Relaxed structures: I4/mmm In(101) on Fd-3m LaMg2(110)

17 cells of In(101) on 3 of LaMg2(110), with [1-5-1] along [001]; the film is strained by +1.7% and −1.3% in the plane and −0.2% along its normal. The learned potential PET-MAD placed the film on the substrate, for up to three pairs of terminations. DFT then relaxed up to 6 Å on each side of the interface, with the rest of the substrate held and the rest of the film rigid, and the same atoms of each slab alone.

The interface (In85La24Mg48), relaxed in r2SCAN+rVV10:
157
Lattice="0 8.7588 0 -18.5803 0 0 0 0 38.4" pbc="T T F"
Mg -12.39 3.425 7.336
Mg -6.197 3.425 7.336
Mg -0.003 3.425 7.336
Mg -15.481 7.51 7.333
Mg -9.288 7.51 7.333
Mg -3.094 7.51 7.333
Mg -17.038 1.086 8.782
Mg -13.94 1.092 8.787
Mg -10.844 1.086 8.782
Mg -7.747 1.092 8.787
Mg -4.651 1.086 8.782
Mg -1.553 1.092 8.787
La -15.493 4.386 8.816
La -9.3 4.386 8.816
La -3.107 4.386 8.816
La -18.574 6.554 8.815
La -12.38 6.554 8.815
La -6.187 6.554 8.815
Mg -12.387 3.299 10.332
Mg -6.194 3.299 10.332
Mg 0 3.299 10.332
Mg -15.483 7.641 10.328
Mg -9.29 7.641 10.328
Mg -3.097 7.641 10.328
La -15.482 2.196 11.838
La -9.289 2.196 11.838
La -3.095 2.196 11.838
La -12.393 8.752 11.844
La -6.199 8.752 11.844
La -0.006 8.752 11.844
Mg -17.03 5.472 11.863
Mg -13.935 5.475 11.862
Mg -10.837 5.472 11.863
Mg -7.742 5.475 11.862
Mg -4.643 5.472 11.863
Mg -1.548 5.475 11.862
Mg -12.383 3.271 13.421
Mg -6.194 3.266 13.425
Mg -0.01 3.277 13.411
Mg -15.472 7.678 13.41
Mg -9.299 7.681 13.425
Mg -3.103 7.676 13.415
Mg -17.027 1.111 14.924
La -3.1 4.371 14.947
La -18.567 6.563 14.916
Mg -13.928 1.099 14.963
Mg -10.838 1.102 15.005
Mg -7.746 1.092 14.987
Mg -4.645 1.08 14.989
Mg -1.561 1.1 14.951
La -15.493 4.406 14.95
La -9.297 4.403 14.964
La -6.189 6.527 14.987
La -12.391 6.569 14.959
Mg -6.179 3.239 16.496
Mg -12.399 3.284 16.478
Mg -0.007 3.262 16.48
Mg -3.083 7.646 16.463
Mg -15.473 7.702 16.469
Mg -9.302 7.682 16.484
Mg -1.504 5.439 17.942
Mg -17.035 5.497 17.94
La -15.509 2.281 18.017
Mg -7.742 5.444 17.993
Mg -4.636 5.429 18.025
Mg -13.976 5.511 17.994
Mg -10.86 5.484 18.006
La -18.548 8.719 17.969
La -6.172 8.685 18.138
La -9.297 2.214 18.239
La -3.044 2.144 18.278
La -12.457 8.752 18.295
In -12.395 3.285 19.414
In -3.021 7.597 19.401
In -9.337 7.679 19.417
In -18.545 3.245 19.544
In -6.154 3.183 19.467
In -15.54 7.809 19.503
In -18.451 6.538 20.448
In -15.66 4.544 20.483
In -2.96 4.655 20.481
In -9.225 4.628 20.559
In -12.53 6.281 20.55
In -6.316 6.453 20.568
In -1.139 0.76 20.909
In -7.705 0.923 21.003
In -4.576 0.86 20.997
In -10.908 1.147 21.037
In -14.343 1.542 21.017
In -0.766 3.742 22.685
In -1.999 6.833 22.902
In -14.111 5.423 23.02
In -15.146 8.315 23.005
In -16.276 2.914 23.07
In -7.267 5.003 23.062
In -10.762 5.383 23.082
In -17.269 6.02 23.143
In -9.33 2.517 23.211
In -12.614 2.754 23.242
In -4.09 4.421 23.213
In -8.755 7.851 23.182
In -12.069 8.225 23.158
In -18.054 0.396 23.261
In -2.773 1.427 23.349
In -6.112 2.054 23.313
In -5.097 7.521 23.259
In -9.627 0.459 25.858
In -12.906 0.975 25.858
In -16.184 1.49 25.858
In -0.883 2.005 25.858
In -4.162 2.52 25.858
In -7.441 3.035 25.858
In -10.72 3.551 25.858
In -13.998 4.066 25.858
In -17.277 4.581 25.858
In -1.976 5.096 25.858
In -5.255 5.612 25.858
In -8.534 6.127 25.858
In -11.813 6.642 25.858
In -15.091 7.157 25.858
In -18.37 7.673 25.858
In -3.069 8.188 25.858
In -6.348 8.703 25.858
In -1.272 0.1 28.481
In -4.551 0.616 28.481
In -7.83 1.131 28.481
In -11.109 1.646 28.481
In -14.388 2.161 28.481
In -17.667 2.676 28.481
In -2.365 3.192 28.481
In -5.644 3.707 28.481
In -8.923 4.222 28.481
In -12.202 4.737 28.481
In -15.481 5.253 28.481
In -0.179 5.768 28.481
In -3.458 6.283 28.481
In -6.737 6.798 28.481
In -10.016 7.314 28.481
In -13.295 7.829 28.481
In -16.574 8.344 28.481
In -14.782 0.275 31.183
In -18.061 0.79 31.183
In -2.76 1.305 31.183
In -6.038 1.82 31.183
In -9.317 2.335 31.183
In -12.596 2.851 31.183
In -15.875 3.366 31.183
In -0.574 3.881 31.183
In -3.852 4.396 31.183
In -7.131 4.912 31.183
In -10.41 5.427 31.183
In -13.689 5.942 31.183
In -16.968 6.457 31.183
In -1.667 6.972 31.183
In -4.945 7.488 31.183
In -8.224 8.003 31.183
In -11.503 8.518 31.183

The strained slab of I4/mmm In(101) alone (In85), relaxed in r2SCAN+rVV10:
85
Lattice="0 8.7588 0 -18.5803 0 0 0 0 24" pbc="T T F"
In -1.416 0.107 6.644
In -4.695 0.623 6.643
In -7.977 1.144 6.64
In -11.256 1.658 6.642
In -14.536 2.169 6.642
In -17.814 2.685 6.642
In -2.511 3.198 6.641
In -5.79 3.715 6.64
In -9.066 4.236 6.641
In -12.343 4.747 6.643
In -15.62 5.261 6.641
In -0.319 5.775 6.641
In -3.598 6.288 6.644
In -6.876 6.81 6.642
In -10.156 7.327 6.64
In -13.435 7.837 6.641
In -16.717 8.351 6.641
In -14.874 0.313 9.309
In -18.152 0.828 9.309
In -2.853 1.345 9.31
In -6.135 1.863 9.309
In -9.414 2.382 9.309
In -12.693 2.893 9.31
In -15.971 3.405 9.309
In -0.669 3.92 9.309
In -3.947 4.436 9.31
In -7.223 4.956 9.309
In -10.501 5.473 9.309
In -13.779 5.983 9.31
In -17.058 6.495 9.309
In -1.756 7.011 9.31
In -5.035 7.53 9.311
In -8.316 8.049 9.309
In -11.595 8.562 9.309
In -9.753 0.506 11.986
In -13.032 1.021 11.986
In -16.311 1.536 11.986
In -1.009 2.051 11.986
In -4.288 2.567 11.986
In -7.567 3.082 11.986
In -10.846 3.597 11.986
In -14.125 4.112 11.986
In -17.404 4.628 11.986
In -2.102 5.143 11.986
In -5.381 5.658 11.986
In -8.66 6.173 11.986
In -11.939 6.689 11.986
In -15.218 7.204 11.986
In -18.497 7.719 11.986
In -3.195 8.234 11.986
In -6.474 8.749 11.986
In -1.399 0.147 14.609
In -4.678 0.662 14.609
In -7.956 1.177 14.609
In -11.235 1.692 14.609
In -14.514 2.208 14.609
In -17.793 2.723 14.609
In -2.492 3.238 14.609
In -5.77 3.753 14.609
In -9.049 4.269 14.609
In -12.328 4.784 14.609
In -15.607 5.299 14.609
In -0.306 5.814 14.609
In -3.584 6.33 14.609
In -6.863 6.845 14.609
In -10.142 7.36 14.609
In -13.421 7.875 14.609
In -16.7 8.39 14.609
In -14.908 0.321 17.311
In -18.187 0.836 17.311
In -2.886 1.351 17.311
In -6.164 1.867 17.311
In -9.443 2.382 17.311
In -12.722 2.897 17.311
In -16.001 3.412 17.311
In -0.7 3.927 17.311
In -3.978 4.443 17.311
In -7.257 4.958 17.311
In -10.536 5.473 17.311
In -13.815 5.988 17.311
In -17.094 6.504 17.311
In -1.793 7.019 17.311
In -5.072 7.534 17.311
In -8.35 8.049 17.311
In -11.629 8.565 17.311

The interface (In85La24Mg48), relaxed in r2SCAN+rVV10:
157
Lattice="0 8.7588 0 -18.5803 0 0 0 0 38.4" pbc="T T F"
Mg -12.389 3.549 7.205
Mg -6.196 3.549 7.205
Mg -0.003 3.549 7.205
Mg -17.044 1.199 8.644
Mg -13.937 1.201 8.646
Mg -10.851 1.199 8.644
Mg -7.743 1.201 8.646
Mg -4.658 1.199 8.644
Mg -1.55 1.201 8.646
La -15.489 4.404 8.666
La -9.296 4.404 8.666
La -3.102 4.404 8.666
La -18.577 6.64 8.755
La -12.383 6.64 8.755
La -6.19 6.64 8.755
Mg -15.483 7.663 10.041
Mg -9.289 7.663 10.041
Mg -3.096 7.663 10.041
Mg -12.388 3.361 10.174
Mg -6.195 3.361 10.174
Mg -0.001 3.361 10.174
La -12.39 8.706 11.576
La -6.197 8.706 11.576
La -0.003 8.706 11.576
La -15.488 2.219 11.666
La -9.295 2.219 11.666
La -3.101 2.219 11.666
Mg -17.022 5.491 11.688
Mg -13.942 5.498 11.687
Mg -10.829 5.491 11.688
Mg -7.748 5.498 11.687
Mg -4.635 5.491 11.688
Mg -1.555 5.498 11.687
Mg -12.387 3.285 13.192
Mg -6.193 3.285 13.192
Mg 0 3.285 13.192
Mg -15.484 7.664 13.192
Mg -9.29 7.664 13.192
Mg -3.097 7.664 13.192
La -15.483 4.349 14.65
Mg -13.942 1.052 14.727
Mg -7.761 1.104 14.749
Mg -4.637 1.107 14.738
La -9.307 4.398 14.737
La -3.083 4.424 14.745
La -6.176 6.58 14.734
Mg -17.054 1.041 14.759
Mg -10.822 1.072 14.756
Mg -1.55 1.073 14.778
La -12.378 6.538 14.795
La -0.046 6.55 14.803
Mg -0.023 3.246 16.236
Mg -12.361 3.251 16.16
Mg -6.205 3.3 16.191
Mg -15.5 7.647 16.308
Mg -3.073 7.714 16.349
Mg -9.293 7.684 16.354
Mg -16.97 5.389 17.628
Mg -13.92 5.387 17.747
Mg -7.73 5.499 17.706
Mg -4.673 5.526 17.744
La -6.253 0.033 17.818
La -12.375 8.583 17.784
La -15.514 2.142 17.868
La -3.113 2.333 17.921
Mg -10.838 5.402 17.938
Mg -1.552 5.494 17.991
La -9.294 2.268 18.168
La -0.035 8.618 18.235
In -12.49 2.928 18.932
In -18.532 3.188 19.12
In -6.152 3.213 19.072
Mg -3.383 7.834 19.33
Mg -15.446 7.52 19.416
Mg -9.216 7.515 19.511
In -6.101 6.677 20.314
In -3.412 4.589 20.4
In -17.651 5.762 20.401
In -12.569 6.636 20.394
In -14.939 4.275 20.453
In -8.281 4.614 20.545
In -13.924 0.937 20.686
In -10.935 0.781 20.781
In -7.701 1.013 20.807
In -16.906 1.206 20.798
In -4.648 1.347 20.81
In -1.657 1.558 20.864
In -11.105 4.113 21.107
In -1.365 7.272 21.224
In -15.485 6.873 22.631
In -16.772 3.55 22.969
In -6.686 5.53 23.093
In -3.437 5.891 23.125
In -9.142 8.146 23.178
In -5.923 8.499 23.236
In -4.763 3.033 23.305
In -1.419 3.279 23.338
In -13.568 4.37 23.265
In -12.351 7.435 23.346
In -2.803 0.225 23.389
In -17.883 0.394 23.436
In -11.288 1.985 23.446
In -7.948 2.52 23.371
In -18.511 6.035 23.446
In -14.549 1.21 23.51
In -9.778 5.166 23.456
In -12.688 0.469 25.999
In -9.409 0.984 25.999
In -6.13 1.499 25.999
In -2.851 2.014 25.999
In -18.153 2.53 25.999
In -14.874 3.045 25.999
In -11.595 3.56 25.999
In -8.316 4.075 25.999
In -5.037 4.591 25.999
In -1.758 5.106 25.999
In -17.06 5.621 25.999
In -13.781 6.136 25.999
In -10.502 6.652 25.999
In -7.223 7.167 25.999
In -3.944 7.682 25.999
In -0.665 8.197 25.999
In -15.967 8.712 25.999
In -7.613 0.313 28.622
In -4.334 0.828 28.622
In -1.055 1.343 28.622
In -16.356 1.858 28.622
In -13.077 2.373 28.622
In -9.799 2.889 28.622
In -6.52 3.404 28.622
In -3.241 3.919 28.622
In -18.542 4.434 28.622
In -15.263 4.95 28.622
In -11.985 5.465 28.622
In -8.706 5.98 28.622
In -5.427 6.495 28.622
In -2.148 7.01 28.622
In -17.449 7.526 28.622
In -14.17 8.041 28.622
In -10.892 8.556 28.622
In -2.542 0.139 31.325
In -17.843 0.654 31.325
In -14.564 1.169 31.325
In -11.286 1.684 31.325
In -8.007 2.199 31.325
In -4.728 2.715 31.325
In -1.449 3.23 31.325
In -16.75 3.745 31.325
In -13.471 4.26 31.325
In -10.193 4.776 31.325
In -6.914 5.291 31.325
In -3.635 5.806 31.325
In -0.356 6.321 31.325
In -15.657 6.837 31.325
In -12.379 7.352 31.325
In -9.1 7.867 31.325
In -5.821 8.382 31.325

The interface (In85La24Mg48), relaxed in r2SCAN+rVV10:
157
Lattice="0 8.7588 0 -18.5803 0 0 0 0 38.4" pbc="T T F"
Mg -17.034 5.476 7.688
Mg -13.941 5.47 7.686
Mg -10.84 5.476 7.688
Mg -7.747 5.47 7.686
Mg -4.647 5.476 7.688
Mg -1.554 5.47 7.686
La -15.48 2.269 7.792
La -9.287 2.269 7.792
La -3.093 2.269 7.792
La -12.392 8.668 7.796
La -6.198 8.668 7.796
La -0.005 8.668 7.796
Mg -12.386 3.209 9.014
Mg -6.192 3.209 9.014
Mg 0.001 3.209 9.014
Mg -15.483 7.732 9.019
Mg -9.289 7.732 9.019
Mg -3.096 7.732 9.019
La -15.488 4.299 10.534
La -9.294 4.299 10.534
La -3.101 4.299 10.534
La -12.39 6.649 10.53
La -6.197 6.649 10.53
La -0.003 6.649 10.53
Mg -17.031 1.097 10.652
Mg -13.932 1.092 10.653
Mg -10.838 1.097 10.652
Mg -7.739 1.092 10.653
Mg -4.644 1.097 10.652
Mg -1.545 1.092 10.653
Mg -12.387 3.285 12.121
Mg -6.193 3.285 12.121
Mg 0 3.285 12.121
Mg -15.484 7.664 12.121
Mg -9.29 7.664 12.121
Mg -3.097 7.664 12.121
La -15.495 2.19 13.614
La -9.305 2.174 13.63
Mg -17.037 5.488 13.638
Mg -13.932 5.479 13.621
Mg -10.825 5.472 13.644
La -6.19 0.045 13.674
La -0.006 0.045 13.683
La -12.357 0.052 13.681
La -3.08 2.166 13.678
Mg -7.74 5.465 13.676
Mg -4.641 5.45 13.684
Mg -1.561 5.461 13.667
Mg -12.355 3.337 15.243
Mg -9.284 7.645 15.203
Mg -3.101 7.624 15.229
Mg -15.483 7.693 15.187
Mg -6.19 3.308 15.273
Mg -0.026 3.331 15.255
Mg -4.695 1.036 16.629
Mg -17.052 1.138 16.646
Mg -7.717 1.075 16.631
La -12.42 6.654 16.65
Mg -10.828 1.143 16.716
Mg -13.928 1.169 16.653
La -0.01 6.663 16.715
Mg -1.574 1.13 16.775
La -15.462 4.409 16.759
La -6.19 6.529 16.809
La -3.111 4.259 17.049
La -9.25 4.385 16.978
Mg -9.232 7.725 18.2
Mg -3.119 7.657 18.24
Mg -15.442 7.805 18.223
Mg -12.351 3.346 18.334
Mg -18.368 3.383 18.3
Mg -6.262 3.261 18.453
In -15.572 2.053 19.131
In -12.495 0.145 19.168
In -0.09 0.099 19.25
In -8.989 1.819 19.155
In -3.79 1.663 19.29
In -6.35 8.678 19.422
In -13.948 5.635 19.597
In -16.992 5.732 19.583
In -11.003 5.947 19.551
In -1.418 5.739 19.66
In -7.74 5.639 19.797
In -4.638 5.628 19.771
In -1.536 2.849 20.565
In -10.424 3.463 21
In -13.363 2.838 21.089
In -16.245 8.498 21.119
In -9.906 8.45 21.137
In -2.747 8.171 21.251
In -5.573 3.094 21.481
In -17.271 3.185 21.453
In -13.311 8.219 21.967
In -0.267 0.513 22.529
In -7.356 7.272 22.481
In -8.114 4.43 22.64
In -14.083 5.369 22.608
In -16.996 5.974 22.601
In -1.354 5.728 22.732
In -10.999 6.03 22.684
In -8.064 1.45 22.845
In -4.488 5.846 22.803
In -4.967 0.447 22.904
In -11.4 1.492 23.135
In -15.197 1.81 23.105
In -2.896 2.927 23.11
In -15.181 0.069 25.538
In -18.46 0.584 25.538
In -3.158 1.1 25.538
In -6.437 1.615 25.538
In -9.716 2.13 25.538
In -12.995 2.645 25.538
In -16.274 3.16 25.538
In -0.972 3.676 25.538
In -4.251 4.191 25.538
In -7.53 4.706 25.538
In -10.809 5.221 25.538
In -14.088 5.737 25.538
In -17.367 6.252 25.538
In -2.065 6.767 25.538
In -5.344 7.282 25.538
In -8.623 7.798 25.538
In -11.902 8.313 25.538
In -10.105 0.225 28.162
In -13.384 0.741 28.162
In -16.663 1.256 28.162
In -1.362 1.771 28.162
In -4.641 2.286 28.162
In -7.92 2.801 28.162
In -11.198 3.317 28.162
In -14.477 3.832 28.162
In -17.756 4.347 28.162
In -2.455 4.862 28.162
In -5.734 5.378 28.162
In -9.012 5.893 28.162
In -12.291 6.408 28.162
In -15.57 6.923 28.162
In -0.269 7.439 28.162
In -3.548 7.954 28.162
In -6.827 8.469 28.162
In -5.035 0.399 30.864
In -8.313 0.915 30.864
In -11.592 1.43 30.864
In -14.871 1.945 30.864
In -18.15 2.46 30.864
In -2.849 2.975 30.864
In -6.128 3.491 30.864
In -9.406 4.006 30.864
In -12.685 4.521 30.864
In -15.964 5.036 30.864
In -0.663 5.552 30.864
In -3.942 6.067 30.864
In -7.221 6.582 30.864
In -10.499 7.097 30.864
In -13.778 7.612 30.864
In -17.057 8.128 30.864
In -1.756 8.643 30.864
